Relaxed point defects in ZnN6 (C2)

Each is one defect in a periodic cell, named by the atoms that it adds and removes. Nearby atoms may have rearranged, and its site needn't be the most stable one. Unless it was free, the lattice is the bulk crystal's, which may come from another functional.

One interstitial Fe atom (FeN60Zn10, charge +1, atomic moments summing to 2.9 μB), loosely relaxed in r2SCAN:
71
Lattice="-7.872 0 -6.1267 5.482 -8.4521 -0.1797 -8.574 -2.8174 6.6659" pbc="T T T"
N -5.234 -4.479 -5.222
N -4.496 -7.392 -4.246
N -4.308 -1.697 -4.233
N -5.481 -4.546 -4.023
N -1.74 -4.773 -3.196
N -0.232 -7.592 -3.118
N -4.107 -7.408 -3.136
N -7.768 -1.964 -3.095
N -3.905 -1.758 -3.13
N -7.644 -7.433 -2.893
N -9.48 -4.706 -2.861
N -5.69 -4.587 -2.897
N -11.334 -2.003 -2.923
N -2.068 -4.671 -2.101
N -3.727 -7.314 -2.029
N -7.86 -1.753 -1.972
N -3.508 -1.698 -2.029
N -7.794 -7.38 -1.758
N -9.058 -4.64 -1.767
N 2.847 -7.36 -1.017
N -2.432 -4.543 -0.942
N -7.99 -1.519 -0.777
N -7.99 -7.279 -0.55
N -13.588 -4.474 -0.466
Zn -3.489 -2.903 -0.496
Zn -3.755 -8.46 -0.443
Zn 1.849 -5.781 -0.302
Zn -9.299 -5.682 -0.133
N 0.057 -3.227 0.025
N 0.045 -2.082 0.021
N 0.027 -0.856 0.019
N -5.444 -9.404 0.06
N 0.024 -6.506 0.144
N -5.305 -3.378 0.056
Zn -14.731 -2.795 0.053
N 0.046 -7.709 0.248
Zn 3.739 -8.532 0.309
N -11.015 -7.767 0.327
N -11.037 -6.542 0.286
N -10.846 -2.171 0.322
N -10.996 -8.911 0.363
N 0.089 -8.852 0.365
N -5.042 -5.73 0.365
N -5.477 -4.575 0.401
N -10.778 -3.312 0.399
Zn -1.829 -5.712 0.521
Zn -6.636 -2.07 0.542
Zn -7.2 -8.668 0.639
Zn -12.725 -5.681 0.886
N -2.799 -7.445 0.979
N -2.746 -1.768 0.958
N -8.352 -10.164 1.235
N -8.408 -4.941 1.468
Fe -6.528 -5.634 1.573
N -3.175 -7.512 2.141
N -3.121 -1.893 2.113
N -2.025 -4.66 2.169
N -6.909 -7.533 2.275
N -7.503 -1.89 2.29
N -8.595 -10.295 2.427
N -8.937 -4.609 2.523
N -1.625 -10.312 3.218
N -3.508 -7.559 3.239
N -5.458 -10.248 3.297
N -5.908 -4.879 3.34
N -6.875 -7.646 3.464
N -9.373 -4.269 3.527
N -1.272 -10.212 4.332
N -5.575 -10.227 4.437
N -5.804 -4.73 4.482
N -6.849 -7.598 4.621

One interstitial Fe atom (FeN60Zn10, charge +3, atomic moments summing to 1 μB), loosely relaxed in r2SCAN:
71
Lattice="-7.872 0 -6.1267 5.482 -8.4521 -0.1797 -8.574 -2.8174 6.6659" pbc="T T T"
N -5.097 -4.784 -5.557
N -5.512 -4.886 -4.398
N -3.949 -7.305 -4.065
N -11.038 -1.35 -3.465
N -0.049 -7.536 -3.343
N -5.894 -5.013 -3.329
N -4.897 -2.011 -3.34
N -9.698 -4.633 -3.086
N -8.208 -1.987 -3.103
N -3.624 -7.36 -2.936
N -2.532 -3.312 -2.889
N -5.82 -9.61 -2.547
N -5.476 -2.087 -2.36
N -8.012 -7.481 -2.073
N 2.971 -8.343 -1.961
N -9.433 -4.598 -1.957
N -8.177 -1.865 -1.963
N -3.302 -7.306 -1.807
N -2.419 -3.778 -1.836
N 2.998 -7.68 -0.959
N -8.172 -7.37 -0.858
Zn 1.887 -5.937 -0.794
N -2.393 -4.273 -0.754
N -13.481 -4.514 -0.701
N -8.155 -1.732 -0.75
Zn -9.15 -5.725 -0.397
Zn -3.662 -8.549 -0.271
N 0.105 -6.692 -0.2
Zn -14.649 -2.921 -0.162
N 0.06 -7.905 -0.071
N -5.491 -6.03 -0.06
N 0.166 -2.178 0.037
N 0.101 -0.953 -0.01
N 0.03 -9.042 0.066
N -5.354 -4.908 0.11
N 0.248 -3.321 0.072
Zn -1.643 -5.861 0.262
N -5.181 -3.704 0.295
Zn -6.723 -2.466 0.395
N -5.384 -9.394 0.488
Zn -7.273 -8.506 0.482
Zn 3.955 -8.613 0.627
Zn -12.982 -5.848 0.604
N -7.986 -4.504 0.78
Zn -3.341 -3.324 0.87
N -8.31 -10.176 0.979
N -2.793 -7.329 1.004
N -10.725 -5.98 0.974
N -10.836 -2.107 0.952
N -10.824 -3.254 1.138
N -10.588 -7.173 1.359
N -2.866 -1.536 1.485
N -10.482 -8.257 1.678
N -8.444 -4.571 1.863
N -2.083 -4.592 1.884
N -7.412 -7.419 2.146
N -7.518 -1.851 2.123
N -8.479 -10.289 2.186
N -3.008 -7.356 2.209
N -12.84 -4.695 2.278
Fe -10.929 -4.64 2.543
N -0.009 -7.562 2.922
N -8.965 -4.657 2.919
N -6.946 -7.58 3.213
N -4.952 -4.602 3.151
N -7.163 -1.867 3.245
N -3.197 -7.361 3.339
N -11.108 -3.33 3.916
N -1.358 -10.245 4.191
N -6.461 -7.645 4.282
N -5.265 -4.576 4.252
